Relaxed structures from a DFT study of an O dangling bond (backed by one Si) near the interface of SiO2 on the polar faces of 4H-SiC

They can include metastable forms and reference structures, such as a clean host or a free molecule. Learned potentials proposed many of the starting structures, and made any amorphous part.

A periodic cell (C91H7O63Si120, charge -1), relaxed in r2SCAN:
281
Lattice="11.0972 0 0 -0.4268 11.089 0 -0.8096 0.6209 25.9901" pbc="T T T"
C 4.057 4.633 0.498
C 4.93 1.631 0.64
C 3.165 7.623 0.618
C 7.957 1.04 0.73
C 0.967 5.299 0.72
C 6.153 6.862 0.693
C 8.273 9.025 0.696
C 10.847 0.109 0.755
C 1.882 2.38 0.752
C 10.009 3.049 0.779
C 7.029 3.888 0.771
C 9.181 6.066 0.804
C 0.179 8.288 0.795
C 5.299 9.814 0.776
C 2.314 10.559 0.751
Si 3.623 2.896 1.224
Si 2.75 5.851 1.161
Si 6.592 2.173 1.341
Si 5.733 5.128 1.285
Si 7.85 7.32 1.343
Si 4.872 8.083 1.323
Si 1.892 8.817 1.334
Si 7.03 10.319 1.261
Si 1.455 0.659 1.371
Si 0.601 3.577 1.375
Si 8.735 4.316 1.381
Si -0.229 6.583 1.426
Si 9.979 9.498 1.368
Si 4.03 11.041 1.354
Si 9.63 1.363 1.486
C 2.747 5.842 3.119
C 6.591 2.15 3.229
C 3.617 2.897 3.155
C 5.725 5.111 3.188
C 7.872 7.318 3.227
C 4.874 8.071 3.209
C 1.902 8.804 3.224
C 7.03 10.311 3.184
C 4.031 11.035 3.235
C 1.465 0.667 3.253
C 9.598 1.387 3.323
C 0.616 3.608 3.255
C 8.732 4.356 3.255
C -0.224 6.571 3.281
C 9.997 9.52 3.252
Si 5.306 3.386 3.837
Si 2.337 4.125 3.816
Si 7.434 5.593 3.849
Si 4.445 6.34 3.818
Si 1.494 7.071 3.846
Si 6.588 8.57 3.831
Si 6.168 0.428 3.856
Si 3.181 1.177 3.851
Si 0.207 1.894 3.915
Si 8.295 2.632 3.884
Si 10.442 4.843 3.886
Si 9.578 7.803 3.882
Si 3.603 9.306 3.86
Si 0.616 10.025 3.874
Si 8.723 10.75 3.892
C 6.167 0.417 5.749
C 5.31 3.381 5.738
C 2.34 4.126 5.729
C 7.439 5.596 5.74
C 4.451 6.343 5.723
C 1.49 7.074 5.742
C 6.586 8.565 5.731
C 3.181 1.173 5.755
C 0.198 1.897 5.789
C 8.294 2.632 5.764
C 10.44 4.85 5.764
C 9.581 7.807 5.765
C 3.604 9.304 5.755
C 0.619 10.03 5.769
C 8.721 10.755 5.774
Si 1.479 0.669 6.403
Si 9.576 1.396 6.386
Si 6.582 2.138 6.377
Si 3.61 2.893 6.386
Si 0.637 3.629 6.38
Si 8.724 4.361 6.372
Si 5.726 5.111 6.361
Si 2.76 5.845 6.382
Si -0.219 6.579 6.371
Si 7.861 7.328 6.362
Si 4.881 8.067 6.371
Si 1.904 8.799 6.389
Si 10.007 9.532 6.398
Si 7.012 10.278 6.395
Si 4.034 11.027 6.39
C 8.728 4.36 8.246
C 5.723 5.114 8.243
C -0.215 6.585 8.245
C 7.859 7.335 8.237
C 1.477 0.673 8.29
C 9.574 1.394 8.256
C 6.578 2.129 8.259
C 3.611 2.888 8.284
C 0.642 3.631 8.257
C 2.757 5.845 8.279
C 4.883 8.067 8.266
C 1.904 8.8 8.278
C 10.008 9.538 8.28
C 7.011 10.282 8.285
C 4.032 11.024 8.286
Si 6.99 3.861 8.843
Si 9.159 6.117 8.832
Si 7.871 0.921 8.921
Si 4.88 1.655 8.946
Si 1.907 2.405 8.93
Si 10.036 3.11 8.855
Si 4.03 4.611 8.924
Si 1.05 5.35 8.915
Si 6.161 6.834 8.894
Si 3.185 7.57 8.925
Si 0.195 8.305 8.908
Si 8.294 9.049 8.909
Si 5.305 9.787 8.929
Si 2.329 10.526 8.922
Si -0.667 11.27 8.913
C 10.048 3.1 10.713
C 6.981 3.851 10.691
C 9.159 6.123 10.678
C 7.875 0.926 10.827
C 1.904 2.414 10.831
C 4.034 4.613 10.829
C 1.05 5.349 10.82
C 6.162 6.834 10.789
C 3.188 7.574 10.83
C 0.191 8.301 10.796
C 8.293 9.049 10.8
C 5.305 9.789 10.831
C 2.325 10.528 10.807
C -0.671 11.279 10.8
C 4.877 1.654 10.873
Si 8.729 4.358 11.114
Si 1.469 0.679 11.421
Si 5.768 5.096 11.401
Si -0.26 6.566 11.408
Si 7.879 7.303 11.399
Si 1.891 8.807 11.44
Si 10.011 9.55 11.409
Si 9.584 1.43 11.467
Si 6.603 2.166 11.465
Si 3.596 2.903 11.515
Si 0.601 3.629 11.466
Si 2.761 5.849 11.469
Si 4.898 8.065 11.478
Si 7.017 10.284 11.453
Si 4.017 11.003 11.499
C 8.734 4.341 12.835
C 1.472 0.684 13.266
C 5.812 5.082 13.277
C -0.288 6.539 13.305
C 7.898 7.274 13.29
C 1.869 8.807 13.316
C 10.013 9.566 13.273
C 7.017 10.283 13.335
C 9.581 1.458 13.433
C 6.617 2.178 13.392
C 0.562 3.638 13.405
C 2.78 5.864 13.372
C 4.916 8.058 13.417
C 4.013 10.986 13.419
C 3.578 2.922 13.472
Si 7.635 5.439 13.815
Si 8.357 2.881 13.905
Si 10.191 4.796 13.865
Si 4.554 6.301 13.941
Si 1.416 7.079 13.915
Si 9.594 7.822 13.856
Si 0.607 10.067 13.92
Si 8.726 10.784 13.947
Si 6.166 0.43 13.989
Si 3.146 1.149 13.998
Si 0.226 1.888 14.007
Si 5.344 3.412 13.974
Si 6.662 8.531 13.978
Si 2.242 4.197 14.058
Si 3.552 9.221 14.055
C 8.717 4.41 15.162
H 1.252 7.143 15.362
O 9.541 7.947 15.483
O 6.064 0.424 15.598
O 2.924 1.031 15.617
O 0.447 1.728 15.631
O 5.514 3.621 15.601
O 4.805 6.16 15.566
O 6.992 8.554 15.607
O 0.628 10.259 15.559
O 8.724 10.512 15.567
O 2 4.484 15.671
O 3.327 8.93 15.666
Si 8.492 9.009 16.148
H 8.705 4.427 16.248
Si 1.464 0.606 16.274
Si 5.199 4.907 16.537
Si 2.408 5.12 17.118
O 2.455 6.737 17.103
Si 3.09 8.236 17.134
Si 6.326 0.742 17.16
O 7.581 1.722 17.272
O 3.893 4.563 17.419
O 6.301 5.264 17.653
O 8.772 8.927 17.707
O 4.99 1.455 17.773
O 4.558 8.168 17.795
O 6.131 10.369 17.852
O 1.298 11.505 17.851
O 10.163 1.36 18.086
O 2.099 9.082 18.085
Si 8.807 2.024 18.354
O 1.523 4.567 18.352
O 8.807 3.709 18.453
Si 5.62 9.045 18.631
O 8.995 6.436 18.652
Si 8.422 7.929 18.925
Si 1.496 10.321 18.948
O 6.805 8.02 19.037
Si 4.617 2.206 19.16
O 3.05 2.593 19.273
Si 5.954 5.026 19.262
Si 8.779 4.995 19.407
O 5.509 3.493 19.453
Si 1.924 3.671 19.659
H 4.928 5.946 19.748
O 0.094 9.984 19.66
O 8.06 1.515 19.774
O 4.904 9.548 19.98
O 7.32 5.189 20.107
O 0.61 2.935 20.239
O 2.536 10.635 20.18
O 4.985 1.154 20.326
O 9.083 8.526 20.262
O 9.873 4.824 20.589
Si 4.087 10.745 20.67
Si 10.081 9.684 20.786
O 2.456 4.648 20.884
Si 8.647 1.168 21.215
Si -0.483 3.554 21.269
O 9.202 10.953 21.262
O 9.555 2.434 21.718
O 1.055 6.7 21.751
O -0.25 9.036 22.077
O 7.366 0.931 22.228
Si 1.647 5.239 22.162
O 4.541 10.637 22.229
O 0.412 4.21 22.493
Si 0.188 7.645 22.737
Si 5.635 11.519 23.055
O 9.964 6.796 23.195
O 2.524 5.509 23.508
O 5.213 1.558 23.823
O 1.132 7.922 24.039
O 8.82 4.466 24.101
O 4.118 3.7 24.226
O 9.767 2.038 24.322
O 5.078 5.99 24.308
O 3.93 8.18 24.265
O 6.674 8.247 24.276
O 2.387 10.118 24.333
O 8.71 10.373 24.334
O 6.158 10.66 24.318
O -0.003 11.24 24.329
O 2.616 1.589 24.366
Si 9.591 5.879 24.459
Si 3.674 5.176 24.596
Si 4.077 2.2 24.74
Si 5.316 7.514 24.813
Si 2.432 8.559 24.754
Si 7.313 9.673 24.83
Si 1.497 11.321 24.896
Si 9.629 11.628 24.876
Si 8.793 3.125 25.038
O 7.439 2.145 25.322
O -0.096 5.659 25.281
O 8.555 6.772 25.348
H 0.99 3.013 25.647
H 6.249 4.496 25.666
H -0.649 8.862 25.69
H 4.459 10.447 25.673

A periodic cell (C91H7O63Si120, charge -1), relaxed in r2SCAN:
281
Lattice="11.0972 0 0 -0.4268 11.089 0 -0.8096 0.6209 25.9901" pbc="T T T"
C 4.06 4.626 0.494
C 4.94 1.623 0.633
C 3.168 7.617 0.62
C 7.963 1.034 0.733
C 0.971 5.294 0.722
C 6.156 6.856 0.694
C 8.273 9.021 0.696
C 2.32 10.555 0.749
C 10.852 0.106 0.752
C 1.887 2.375 0.75
C 10.012 3.045 0.78
C 7.033 3.883 0.773
C 9.184 6.062 0.808
C 0.183 8.284 0.797
C 5.302 9.808 0.777
Si 3.631 2.887 1.215
Si 2.754 5.845 1.159
Si 6.597 2.167 1.34
Si 5.736 5.123 1.282
Si 7.852 7.317 1.341
Si 4.875 8.078 1.322
Si 1.896 8.814 1.331
Si 7.033 10.314 1.258
Si 1.458 0.653 1.366
Si 0.604 3.571 1.373
Si 8.739 4.311 1.38
Si -0.225 6.58 1.427
Si 9.98 9.496 1.363
Si 4.035 11.037 1.35
Si 9.637 1.357 1.485
C 2.75 5.838 3.121
C 6.594 2.147 3.232
C 3.621 2.893 3.154
C 5.727 5.107 3.189
C 7.875 7.315 3.229
C 4.877 8.068 3.211
C 1.905 8.802 3.226
C 7.033 10.308 3.187
C 4.035 11.032 3.236
C 1.468 0.664 3.253
C 9.602 1.383 3.325
C 0.619 3.604 3.257
C 8.735 4.353 3.258
C -0.221 6.568 3.284
C 9.999 9.517 3.252
Si 3.184 1.175 3.849
Si 5.309 3.382 3.835
Si 2.341 4.12 3.813
Si 7.437 5.591 3.848
Si 4.448 6.337 3.817
Si 1.497 7.069 3.845
Si 6.591 8.568 3.83
Si 6.17 0.425 3.855
Si 0.21 1.891 3.914
Si 8.299 2.628 3.883
Si 10.445 4.84 3.885
Si 9.581 7.801 3.881
Si 3.606 9.304 3.858
Si 0.618 10.023 3.872
Si 8.725 10.747 3.891
C 5.311 3.38 5.741
C 2.342 4.124 5.731
C 7.44 5.595 5.743
C 4.452 6.343 5.726
C 1.492 7.073 5.745
C 6.588 8.565 5.734
C 6.168 0.416 5.752
C 3.183 1.172 5.757
C 0.2 1.896 5.792
C 8.296 2.631 5.768
C 10.442 4.848 5.767
C 9.583 7.806 5.768
C 3.606 9.303 5.757
C 0.62 10.029 5.772
C 8.722 10.754 5.777
Si 1.48 0.668 6.403
Si 9.578 1.395 6.386
Si 6.584 2.137 6.377
Si 3.611 2.892 6.386
Si 0.639 3.628 6.38
Si 8.726 4.361 6.372
Si 5.728 5.111 6.36
Si 2.761 5.843 6.381
Si -0.218 6.578 6.371
Si 7.863 7.327 6.362
Si 4.883 8.067 6.371
Si 1.906 8.798 6.389
Si 10.009 9.531 6.398
Si 7.013 10.277 6.395
Si 4.035 11.026 6.39
C 8.729 4.361 8.25
C 5.724 5.115 8.246
C -0.214 6.586 8.249
C 7.86 7.336 8.24
C 1.478 0.674 8.295
C 9.575 1.395 8.26
C 6.579 2.131 8.263
C 3.611 2.889 8.288
C 0.642 3.631 8.261
C 2.757 5.845 8.282
C 4.884 8.069 8.269
C 1.905 8.802 8.282
C 10.009 9.539 8.285
C 7.011 10.284 8.289
C 4.032 11.025 8.29
Si 6.99 3.863 8.843
Si 9.16 6.119 8.832
Si 7.872 0.922 8.922
Si 4.88 1.656 8.947
Si 1.908 2.405 8.932
Si 10.036 3.111 8.857
Si 4.031 4.612 8.924
Si 1.05 5.351 8.916
Si 6.161 6.836 8.894
Si 3.186 7.571 8.923
Si 0.196 8.306 8.908
Si 8.294 9.051 8.911
Si 5.306 9.79 8.93
Si 2.33 10.528 8.925
Si -0.666 11.271 8.916
C 10.046 3.101 10.718
C 6.981 3.856 10.694
C 9.158 6.127 10.681
C 7.874 0.93 10.833
C 1.904 2.416 10.838
C 4.033 4.615 10.833
C 1.048 5.35 10.826
C 6.162 6.837 10.792
C 3.188 7.576 10.829
C 0.19 8.303 10.799
C 8.291 9.053 10.806
C 5.305 9.793 10.837
C 2.326 10.533 10.816
C -0.671 11.281 10.808
C 4.876 1.658 10.879
Si 8.728 4.362 11.115
Si 1.469 0.683 11.428
Si 5.767 5.099 11.402
Si -0.262 6.568 11.41
Si 7.877 7.306 11.401
Si 1.893 8.809 11.435
Si 10.01 9.551 11.412
Si 9.582 1.432 11.469
Si 6.602 2.173 11.465
Si 3.595 2.907 11.519
Si 0.598 3.628 11.47
Si 2.76 5.851 11.467
Si 4.897 8.068 11.477
Si 7.016 10.289 11.458
Si 4.019 11.009 11.505
C 8.733 4.348 12.838
C 1.471 0.688 13.282
C 5.809 5.089 13.28
C -0.291 6.543 13.31
C 7.895 7.279 13.295
C 1.873 8.809 13.309
C 10.012 9.567 13.28
C 7.015 10.29 13.347
C 9.577 1.46 13.441
C 6.615 2.19 13.393
C 0.557 3.634 13.416
C 2.778 5.869 13.372
C 4.913 8.065 13.417
C 4.018 10.996 13.435
C 3.575 2.929 13.485
Si 7.631 5.445 13.817
Si 8.353 2.889 13.902
Si 10.189 4.8 13.87
Si 4.551 6.309 13.94
Si 1.415 7.084 13.911
Si 9.59 7.824 13.865
Si 0.611 10.06 13.911
Si 6.172 0.448 14
Si 3.149 1.156 14.006
Si 0.215 1.884 14.022
Si 5.343 3.423 13.983
Si 6.657 8.535 13.98
Si 8.725 10.785 13.955
Si 2.234 4.207 14.059
Si 3.552 9.228 14.055
C 8.712 4.413 15.165
H 1.247 7.162 15.356
O 9.529 7.949 15.494
O 6.103 0.506 15.616
O 2.926 1.037 15.636
O 5.513 3.639 15.611
O 4.802 6.179 15.564
O 6.98 8.564 15.61
O 0.649 10.231 15.553
O 8.729 10.516 15.583
O 0.404 1.68 15.665
O 1.959 4.508 15.665
O 3.327 8.958 15.668
Si 8.477 9.007 16.158
Si 1.477 0.574 16.263
H 8.698 4.433 16.252
Si 5.175 4.926 16.543
Si 2.371 5.16 17.105
O 2.424 6.775 17.09
Si 3.063 8.269 17.135
Si 6.314 0.757 17.194
O 7.636 1.666 17.388
O 3.851 4.593 17.395
O 6.258 5.277 17.678
O 8.741 8.943 17.72
O 5.021 1.524 17.817
O 4.523 8.182 17.81
O 6.095 10.374 17.847
O 1.151 11.507 17.861
O 2.067 9.132 18.067
O 1.475 4.625 18.333
O 8.773 3.75 18.48
Si 8.386 2.169 18.748
O 8.936 6.455 18.66
Si 5.572 9.069 18.653
Si 8.383 7.956 18.952
Si 1.422 10.322 18.973
O 6.766 8.06 19.063
Si 4.538 2.26 19.19
O 2.953 2.6 19.175
Si 5.873 5.101 19.292
O 9.521 1.219 19.366
O 5.314 3.615 19.5
Si 8.723 5.048 19.461
Si 1.876 3.704 19.628
H 4.896 6.087 19.743
O 0.017 9.978 19.663
O 4.836 9.616 19.964
O 7.452 1.997 20.075
O 7.251 5.217 20.125
O 0.544 2.991 20.177
O 2.455 10.63 20.204
O 9.057 8.506 20.29
O 4.813 1.215 20.372
O 9.819 4.85 20.624
Si 4.009 10.781 20.705
Si 10.026 9.688 20.837
O 2.448 4.639 20.861
Si 8.665 1.196 21.001
Si -0.527 3.552 21.272
O 9.122 10.89 21.376
O 9.533 2.432 21.722
O 1.059 6.685 21.746
O -0.239 9.018 22.078
O 7.418 0.814 22.193
Si 1.644 5.222 22.153
O 4.513 10.647 22.239
O 0.409 4.194 22.475
Si 0.194 7.63 22.737
Si 5.684 11.51 23.017
O 9.971 6.781 23.195
O 2.532 5.481 23.493
O 5.256 1.559 23.803
O 1.142 7.895 24.041
O 8.818 4.465 24.107
O 4.133 3.689 24.229
O 9.784 2.044 24.328
O 5.082 5.983 24.308
O 3.932 8.168 24.267
O 6.682 8.234 24.28
O 2.382 10.102 24.332
O 6.142 10.644 24.321
O 0.006 11.241 24.328
O 2.646 1.57 24.357
O 8.717 10.36 24.352
Si 9.594 5.872 24.463
Si 3.681 5.162 24.588
Si 4.113 2.18 24.72
Si 5.322 7.507 24.811
Si 2.435 8.547 24.754
Si 7.309 9.673 24.822
Si 1.505 11.316 24.891
Si 9.631 11.626 24.862
Si 8.797 3.117 25.034
O 7.448 2.135 25.328
O -0.092 5.649 25.285
O 8.566 6.771 25.353
H 0.992 3.006 25.645
H 6.254 4.49 25.668
H -0.647 8.858 25.691
H 4.468 10.443 25.674

A periodic cell (C91H7O63Si120, charge -1), relaxed in r2SCAN:
281
Lattice="11.0972 0 0 -0.4268 11.089 0 -0.8096 0.6209 25.9901" pbc="T T T"
C 4.08 4.626 0.488
C 4.965 1.617 0.622
C 3.18 7.618 0.618
C 7.97 1.039 0.739
C 1.9 2.377 0.742
C 0.981 5.292 0.72
C 6.169 6.861 0.695
C 8.287 9.032 0.69
C 2.335 10.558 0.737
C 10.867 0.111 0.753
C 10.021 3.045 0.776
C 7.043 3.888 0.777
C 9.195 6.066 0.794
C 0.194 8.287 0.791
C 5.318 9.809 0.759
Si 3.646 2.886 1.208
Si 2.764 5.844 1.157
Si 5.748 5.128 1.29
Si 7.864 7.323 1.339
Si 4.885 8.082 1.322
Si 1.907 8.817 1.329
Si 7.042 10.32 1.262
Si 4.049 11.038 1.346
Si 1.474 0.657 1.366
Si 6.607 2.173 1.352
Si 0.615 3.571 1.375
Si 8.747 4.317 1.381
Si -0.215 6.583 1.422
Si 9.994 9.5 1.368
Si 9.645 1.361 1.489
C 3.623 2.896 3.145
C 2.75 5.843 3.115
C 1.47 0.669 3.248
C 6.592 2.154 3.235
C 5.726 5.115 3.189
C 7.875 7.322 3.223
C 4.876 8.076 3.206
C 1.905 8.808 3.22
C 9.999 9.524 3.249
C 7.031 10.314 3.182
C 4.036 11.036 3.228
C 9.601 1.389 3.323
C 0.619 3.608 3.253
C 8.736 4.36 3.253
C -0.222 6.574 3.277
Si 3.185 1.18 3.849
Si 5.305 3.39 3.839
Si 2.341 4.126 3.813
Si 7.435 5.598 3.848
Si 4.445 6.345 3.818
Si 1.495 7.075 3.844
Si 6.587 8.574 3.831
Si 6.167 0.431 3.858
Si 0.209 1.896 3.916
Si 8.296 2.636 3.886
Si 10.444 4.847 3.885
Si 9.579 7.808 3.881
Si 3.603 9.31 3.86
Si 0.617 10.029 3.874
Si 8.722 10.753 3.894
C 5.298 3.39 5.738
C 2.332 4.134 5.727
C 7.427 5.604 5.738
C 4.44 6.354 5.722
C 1.481 7.083 5.741
C 6.574 8.573 5.73
C 6.154 0.424 5.75
C 3.172 1.181 5.753
C 0.189 1.903 5.789
C 8.283 2.639 5.764
C 10.431 4.858 5.762
C 9.57 7.815 5.762
C 3.593 9.313 5.756
C 0.608 10.037 5.769
C 8.708 10.761 5.773
Si 1.468 0.676 6.407
Si 9.563 1.403 6.386
Si 6.568 2.147 6.378
Si 3.598 2.902 6.39
Si 0.626 3.637 6.381
Si 8.712 4.37 6.37
Si 5.713 5.121 6.362
Si 2.749 5.855 6.384
Si -0.231 6.589 6.371
Si 7.848 7.336 6.362
Si 4.867 8.078 6.377
Si 1.892 8.808 6.395
Si 9.995 9.54 6.4
Si 6.997 10.285 6.398
Si 4.02 11.035 6.397
C 8.704 4.373 8.242
C 5.698 5.128 8.243
C -0.237 6.601 8.243
C 7.834 7.347 8.234
C 1.455 0.684 8.294
C 9.55 1.406 8.252
C 6.551 2.141 8.258
C 3.588 2.9 8.287
C 0.621 3.644 8.255
C 2.737 5.862 8.281
C 4.856 8.082 8.274
C 1.881 8.815 8.285
C 9.986 9.55 8.28
C 6.983 10.293 8.287
C 4.005 11.036 8.293
Si 10.011 3.123 8.85
Si 6.962 3.873 8.84
Si 9.136 6.131 8.828
Si 7.844 0.932 8.918
Si 1.883 2.416 8.936
Si 4.003 4.623 8.931
Si 1.028 5.368 8.911
Si 6.133 6.848 8.897
Si 3.156 7.588 8.94
Si 0.172 8.321 8.915
Si 8.268 9.062 8.908
Si 5.274 9.803 8.943
Si 2.303 10.539 8.941
Si -0.692 11.283 8.915
Si 4.851 1.666 8.956
C 10.013 3.118 10.704
C 6.943 3.865 10.686
C 9.127 6.141 10.671
C 7.834 0.939 10.817
C 1.867 2.429 10.835
C 3.995 4.627 10.837
C 1.02 5.375 10.808
C 6.123 6.85 10.79
C 0.156 8.324 10.804
C 8.257 9.065 10.796
C 2.285 10.548 10.832
C -0.708 11.297 10.797
C 4.836 1.668 10.885
C 3.145 7.601 10.854
C 5.258 9.81 10.851
Si 8.693 4.375 11.101
Si 1.426 0.698 11.443
Si 0.568 3.66 11.448
Si 5.729 5.109 11.4
Si -0.291 6.586 11.402
Si 7.842 7.319 11.392
Si 9.973 9.572 11.413
Si 6.977 10.296 11.449
Si 9.54 1.446 11.453
Si 6.565 2.179 11.46
Si 3.552 2.912 11.536
Si 2.725 5.87 11.479
Si 4.858 8.083 11.493
Si 1.842 8.838 11.486
Si 3.966 11.03 11.546
C 8.69 4.362 12.821
C 1.4 0.716 13.282
C 5.769 5.092 13.274
C -0.324 6.562 13.294
C 7.856 7.288 13.279
C 9.958 9.589 13.273
C 6.968 10.293 13.324
C 9.522 1.477 13.405
C 6.572 2.189 13.382
C 0.524 3.69 13.363
C 2.74 5.891 13.386
C 4.871 8.075 13.434
C 1.799 8.856 13.385
C 3.523 2.932 13.493
C 3.943 11.024 13.498
Si 10.151 4.821 13.842
Si 7.591 5.456 13.801
Si 9.555 7.84 13.829
Si 8.311 2.899 13.881
Si 1.369 7.103 13.939
Si 8.67 10.8 13.936
Si 6.127 0.44 13.988
Si 0.162 1.953 13.952
Si 5.293 3.414 13.96
Si 4.519 6.312 13.95
Si 6.623 8.541 13.978
Si 0.509 10.144 14.012
Si 3.016 1.183 14.137
Si 2.206 4.214 14.056
Si 3.503 9.246 14.09
C 8.677 4.428 15.14
H 1.201 7.117 15.39
O 9.523 7.936 15.457
O 6.164 0.397 15.601
O 0.298 1.974 15.559
O 5.499 3.599 15.585
O 4.811 6.147 15.575
O 6.974 8.532 15.608
O 0.328 10.425 15.634
O 8.648 10.504 15.56
O 2.622 1.131 15.707
O 2.014 4.483 15.68
O 3.304 8.919 15.698
Si 8.48 8.99 16.128
H 8.668 4.45 16.224
Si 0.991 0.775 16.511
Si 5.219 4.882 16.525
Si 6.531 0.682 17.137
Si 2.441 5.089 17.124
O 2.478 6.706 17.133
O 7.898 1.543 17.185
Si 3.13 8.2 17.154
O 3.937 4.565 17.449
O -0.534 1.129 17.613
O 6.382 5.154 17.61
O 5.264 1.511 17.735
O 8.829 8.877 17.682
O 4.63 8.125 17.76
O 6.252 10.312 17.866
O 1.369 11.474 17.916
Si 9.225 1.836 18.118
O 2.162 9.021 18.141
O 9.278 3.51 18.3
O 1.575 4.476 18.352
O 9.131 6.322 18.549
Si 5.719 8.961 18.603
Si 8.53 7.815 18.864
O 6.906 7.91 18.985
Si 1.567 10.284 18.967
Si 4.742 2.145 19.123
O 3.169 2.506 19.208
Si 9.05 4.826 19.242
Si 6.138 4.917 19.232
O 5.564 3.449 19.519
O 8.641 1.271 19.569
Si 2.038 3.564 19.628
O 0.154 9.938 19.678
H 5.259 5.924 19.817
O 7.588 4.881 19.935
O 5.002 9.444 19.962
O 5.104 1.04 20.235
O 0.743 2.768 20.204
O 9.196 8.388 20.216
O 2.616 10.56 20.21
O 10.096 4.708 20.474
Si 4.18 10.652 20.637
Si -0.925 9.544 20.796
O 2.55 4.538 20.862
Si 8.83 1.044 21.149
Si -0.34 3.433 21.227
O 9.291 10.788 21.348
O 9.669 2.341 21.679
O 1.123 6.581 21.738
O 7.432 0.903 22.026
Si 1.74 5.132 22.14
O -0.147 8.911 22.071
O 4.645 10.587 22.193
O 0.523 4.079 22.465
Si 0.266 7.521 22.737
Si 5.734 11.521 22.962
O 10.015 6.706 23.17
O 2.594 5.422 23.489
O 5.285 1.558 23.718
O 1.197 7.809 24.041
O 8.816 4.448 24.099
O 4.236 3.687 24.246
O 6.286 10.718 24.246
O 2.712 1.555 24.336
O 9.728 2.016 24.308
O 5.117 5.998 24.305
O 3.957 8.186 24.268
O 6.688 8.268 24.279
O 2.353 10.076 24.305
O 8.791 10.329 24.35
O 0.034 11.309 24.309
Si 9.601 5.849 24.463
Si 3.736 5.149 24.599
Si 4.173 2.171 24.706
Si 5.34 7.521 24.819
Si 2.451 8.531 24.756
Si 7.361 9.68 24.823
Si 1.533 11.323 24.881
Si 9.659 11.627 24.877
Si 8.783 3.114 25.043
O 7.415 2.165 25.332
O -0.088 5.631 25.286
O 8.573 6.768 25.333
H 1 3.009 25.637
H 6.26 4.492 25.674
H -0.641 8.863 25.685
H 4.481 10.441 25.654
